Relaxed structures from a DFT study of CH2OH adsorbed on Ir(111) precovered with 13.6 F per nm²

They can include metastable forms and reference structures, such as a clean host or a free molecule. Learned potentials proposed many of the starting structures, and made any amorphous part.

A slab (CF14H3Ir96O), relaxed in rev-vdW-DF2 with the first 64 atoms held:
115
Lattice="10.9144 0 0 -5.4572 9.4522 0 0 0 27.5" pbc="T T F"
Ir 1.364 0.788 6
Ir 4.093 0.788 6
Ir 6.822 0.788 6
Ir 9.55 0.788 6
Ir 0 3.151 6
Ir 2.729 3.151 6
Ir 5.457 3.151 6
Ir 8.186 3.151 6
Ir -1.364 5.514 6
Ir 1.364 5.514 6
Ir 4.093 5.514 6
Ir 6.822 5.514 6
Ir -2.729 7.877 6
Ir 0 7.877 6
Ir 2.729 7.877 6
Ir 5.457 7.877 6
Ir 0 0 8.228
Ir 2.729 0 8.228
Ir 5.457 0 8.228
Ir 8.186 0 8.228
Ir -1.364 2.363 8.228
Ir 1.364 2.363 8.228
Ir 4.093 2.363 8.228
Ir 6.822 2.363 8.228
Ir -2.729 4.726 8.228
Ir 0 4.726 8.228
Ir 2.729 4.726 8.228
Ir 5.457 4.726 8.228
Ir -4.093 7.089 8.228
Ir -1.364 7.089 8.228
Ir 1.364 7.089 8.228
Ir 4.093 7.089 8.228
Ir 0 1.575 10.456
Ir 2.729 1.575 10.456
Ir 5.457 1.575 10.456
Ir 8.186 1.575 10.456
Ir -1.364 3.938 10.456
Ir 1.364 3.938 10.456
Ir 4.093 3.938 10.456
Ir 6.822 3.938 10.456
Ir -2.729 6.301 10.456
Ir 0 6.301 10.456
Ir 2.729 6.301 10.456
Ir 5.457 6.301 10.456
Ir -4.093 8.665 10.456
Ir -1.364 8.665 10.456
Ir 1.364 8.665 10.456
Ir 4.093 8.665 10.456
Ir 1.364 0.788 12.684
Ir 4.093 0.788 12.684
Ir 6.822 0.788 12.684
Ir 9.55 0.788 12.684
Ir 0 3.151 12.684
Ir 2.729 3.151 12.684
Ir 5.457 3.151 12.684
Ir 8.186 3.151 12.684
Ir -1.364 5.514 12.684
Ir 1.364 5.514 12.684
Ir 4.093 5.514 12.684
Ir 6.822 5.514 12.684
Ir -2.729 7.877 12.684
Ir 0 7.877 12.684
Ir 2.729 7.877 12.684
Ir 5.457 7.877 12.684
Ir 0.015 -0.001 14.945
Ir 4.116 2.34 14.895
Ir -1.354 2.362 14.944
Ir 1.372 2.361 14.925
Ir 6.836 2.363 14.939
Ir -0.009 4.729 14.933
Ir 2.732 4.718 14.923
Ir 5.458 4.718 14.949
Ir 8.183 4.727 14.947
Ir -1.364 7.091 14.948
Ir 1.369 7.085 14.941
Ir 4.103 7.082 14.943
Ir -2.723 9.438 14.921
Ir 0.009 9.442 14.939
Ir 2.741 9.448 14.943
Ir -4.089 7.088 14.952
Ir 0.035 1.576 17.097
Ir 2.751 1.616 17.118
Ir 5.481 1.566 17.074
Ir 8.208 1.571 17.084
Ir -1.365 3.939 17.088
Ir 1.348 3.946 17.065
Ir 4.079 3.905 17.103
Ir 6.812 3.935 17.096
Ir -2.728 6.307 17.097
Ir 0.002 6.31 17.085
Ir 2.747 6.277 17.087
Ir 5.458 6.285 17.098
Ir -4.07 8.687 17.102
Ir -1.365 8.688 17.096
Ir 1.381 8.65 17.085
Ir 4.111 8.655 17.091
F 5.628 1.539 18.977
F 0.02 1.588 19.004
F 8.23 1.565 18.974
F -1.378 3.94 18.98
F 6.797 3.932 18.991
F 1.261 4.061 18.999
F 2.779 6.191 19.004
F -2.724 6.304 18.988
F -0.004 6.331 18.977
F 5.453 6.256 18.997
F 1.398 8.636 18.976
F 4.115 8.647 18.984
F -4.054 8.699 19.004
F -1.347 8.688 19.001
C 3.03 2.105 19.138
O 3.713 3.406 19.165
H 3.047 4.085 19.465
H 3.705 1.357 19.568
H 2.053 2.178 19.628
